Relaxed surfaces of MnCu3 (Pm-3m)

Miller indices refer to the conventional cell with roughly a = 3.7 Å. A slab's termination, or an adsorbate's site, needn't be the most stable one. Unless it was free, the lattice is the bulk crystal's, which may come from another functional.

A (111) slab with F added as an adsorbate (Cu24FMn8, net moment 0.2 μB), relaxed in r2SCAN with the first 16 atoms held:
33
Lattice="5.1584 0 0 0 9.0614 0 0 0 20.6414" pbc="T T F"
Mn 0 3.065 5.763
Mn 2.579 7.595 5.763
Cu 1.283 0.805 5.975
Cu 3.875 0.805 5.975
Cu 2.579 3.087 5.979
Cu 1.296 5.336 5.975
Cu 3.863 5.336 5.975
Cu 0 7.618 5.979
Cu 0 1.621 8.012
Mn 2.579 1.597 8.039
Cu 1.273 3.854 8.015
Cu 3.886 3.854 8.015
Mn 0 6.128 8.039
Cu 2.579 6.151 8.012
Cu 1.307 8.384 8.015
Cu 3.852 8.384 8.015
Mn 0 0.129 10.085
Cu 2.578 0.103 10.126
Cu 1.257 2.402 10.147
Cu 3.899 2.402 10.144
Mn 2.581 4.659 10.084
Cu 1.304 6.931 10.114
Cu 3.855 6.933 10.112
Cu 0.002 4.605 10.156
Cu 1.291 0.89 12.146
Cu 3.866 0.892 12.142
Cu 2.58 3.177 12.121
Cu 1.292 5.458 12.141
Cu 3.867 5.457 12.139
Cu 5.158 7.699 12.145
Mn 2.58 7.711 12.374
Mn 0.001 3.185 12.546
F 5.134 3.202 14.339
